Relaxed crystal structures

Zn3InPS3 (R3m), relaxed in r2SCAN+rVV10:
{"group": "R3m", "cell": {"a": 7.787, "c": 9.583}, "sites": [["In", "3a", 0, 0, 0], ["P", "3a", 0, 0, 0.2549], ["Zn", "9b", 0.1639, 0.3278, 0.3188], ["S", "9b", 0.8277, 0.6554, 0.9014]]}

Zn2InPS2 (Imm2), relaxed in r2SCAN+rVV10:
{"group": "Imm2", "cell": {"a": 3.967, "b": 11.831, "c": 5.48}, "sites": [["In", "2a", 0, 0, 0], ["P", "2b", 0, 0.5, 0.769], ["Zn", "4d", 0, 0.3334, -0.0089], ["S", "4d", 0, 0.1747, 0.7327]]}

Be3InPS3 (R3m), relaxed in r2SCAN+rVV10:
{"group": "R3m", "cell": {"a": 7.253, "c": 9.035}, "sites": [["In", "3a", 0, 0, 0], ["P", "3a", 0, 0, 0.265], ["Be", "9b", 0.166, 0.332, 0.316], ["S", "9b", 0.8199, 0.6398, 0.8933]]}

Zn2InNS2 (Imm2), relaxed in r2SCAN+rVV10:
{"group": "Imm2", "cell": {"a": 3.671, "b": 11.052, "c": 5.302}, "sites": [["In", "2a", 0, 0, 0], ["N", "2b", 0, 0.5, 0.7063], ["Zn", "4d", 0, 0.3548, 0.9184], ["S", "4d", 0, 0.1709, 0.6855]]}

Zn2InPS2 (P3m1), relaxed in r2SCAN+rVV10:
{"group": "P3m1", "cell": {"a": 3.949, "c": 9.592}, "sites": [["In", "1a", 0, 0, 0], ["S", "1a", 0, 0, 0.266], ["Zn", "1c", "2/3", "1/3", 0.3424], ["S", "1c", "2/3", "1/3", 0.5822], ["Zn", "1b", "1/3", "2/3", 0.6608], ["P", "1b", "1/3", "2/3", 0.9048]]}

Zn2InPS2 (Cmc21), relaxed in r2SCAN+rVV10:
{"group": "Cmc2_1", "cell": {"a": 11.808, "b": 6.755, "c": 6.428}, "sites": [["In", "4a", 0, 0.3372, 0], ["P", "4a", 0, 0.3094, 0.3868], ["Zn", "8b", 0.333, 0.3339, 0.9996], ["S", "8b", 0.3244, 0.34, 0.3678]]}

Zn2InNS2 (Cmc21), relaxed in r2SCAN+rVV10:
{"group": "Cmc2_1", "cell": {"a": 11.021, "b": 6.425, "c": 6.082}, "sites": [["In", "4a", 0, 0.3683, 0], ["N", "4a", 0, 0.335, 0.346], ["Zn", "8b", 0.3543, 0.3147, 0.9411], ["S", "8b", 0.3307, 0.3382, 0.3259]]}

Zn2InPS2 (Pca21), relaxed in r2SCAN+rVV10:
{"group": "Pca2_1", "cell": {"a": 6.76, "b": 11.79, "c": 6.424}, "sites": [["In", "4a", 0.581, 0.0879, 0], ["P", "4a", 0.5652, 0.0985, 0.388], ["Zn", "4a", 0.0854, 0.2625, 0.0092], ["S", "4a", 0.0896, 0.2687, 0.3768], ["Zn", "4a", 0.5883, 0.4228, 0.0135], ["S", "4a", 0.5872, 0.4213, 0.3816]]}
